Relaxed crystal structures

Sc2ReOs3 (P63/mmc), relaxed in r2SCAN:
{"group": "P6_3/mmc", "cell": {"a": 5.272, "c": 8.313}, "sites": [["Sc", "4f", "1/3", "2/3", 0.0659], ["Re", "2a", 0, 0, 0], ["Os", "6h", 0.8261, 0.6522, 0.25]]}

Sc2Os3Ir (P63/mmc), relaxed in r2SCAN:
{"group": "P6_3/mmc", "cell": {"a": 5.125, "c": 8.721}, "sites": [["Sc", "4f", "1/3", "2/3", 0.0701], ["Ir", "2a", 0, 0, 0], ["Os", "6h", 0.8282, 0.6564, 0.25]]}
